Sr2SbH (P4/nmm)

This crystal was modelled from Ca2SbH (P4/nmm; itself a constructed crystal) by replacing Ca by Sr.

Method
PBEsol: plane-wave DFT (Quantum ESPRESSO), gave the structure
HSE06: hybrid DFT (VASP), at the PBEsol geometry

Computing times, on virtual CPUs of a shared Intel Xeon server
Method | k-points | One run
PBEsol (Quantum ESPRESSO) | 6×6×3 | 3.3 min on 1 CPU
r2SCAN (VASP) | 6×6×3 | not given
TASK (VASP) | 6×6×3 | not given
HSE06 (VASP) | 6×6×4 | not given
HSE12 (VASP) | 3×3×2 | not given
One run is the wall time to compute the 8-atom cell from scratch, at fixed geometry with those k-points, plus any analysis of its bands, orbitals and charges, which differs between methods. HSE06 (VASP) takes its exact exchange from every second k-point along each axis.

Spin-orbit coupling is left out of the gap, though the crystal holds Sb. A mobility here is the drift mobility that phonons alone allow, with no impurities, defects or alloy disorder; a Hall mobility can be 0.6 to 2 times that. It is from the Boltzmann equation at its own method's geometry, with bands fitted to a separate HSE06 run and spin–orbit coupling added. The phonons and couplings are PBEsol's, as the program for them takes no meta-GGA. The phonons are adjusted to match the speeds of sound and zone-centre vibrations of that method, and PBEsol's permittivity is lowered by a rule tuned to measured ones. In tests with r2SCAN the mobility was 0.7 to 1.2 times the highest measured one for the purest crystals (Si, Ge, GaAs and InP). Across 33 crystals this ratio was typically 1.3, as it was with PBEsol, and between 0.8 and 5 in four cases out of five. A change of under about 10% can be numerical. For holes, two kinds of valley lie so close in energy that HSE06's usual error could change the mobility greatly.

Structure
The crystal is tetragonal (P4/nmm). Its primitive cell in fractional coordinates:
a, b, c = 4.805, 4.805, 9.063 Å; α, β, γ = 90°, 90°, 90°
H 0.5 0 0.085
H 0 0.5 0.915
Sr 0 0 0
Sr 0.5 0.5 0
Sr 0.5 0 0.3543
Sr 0 0.5 0.6457
Sb 0.5 0 0.7254
Sb 0 0.5 0.2746

Stability
At 0 K, PBEsol finds no imaginary vibration at the zone centre.

Properties
Band gap (eV): PBEsol gives 0.77, HSE06 gives 1.45
Formation energy (eV/atom): PBEsol gives −0.938
Volume per atom (Å³): PBEsol gives 26.16
Electron mobility at 300 K (mean over directions), in cm²/(V s): PBEsol gives 67.0

In PBEsol the gap is indirect; the valence edge is mainly Sb p; the conduction edge is mainly Sr d. TASK in the program VASP disagrees on the band gap, giving 2.06 eV.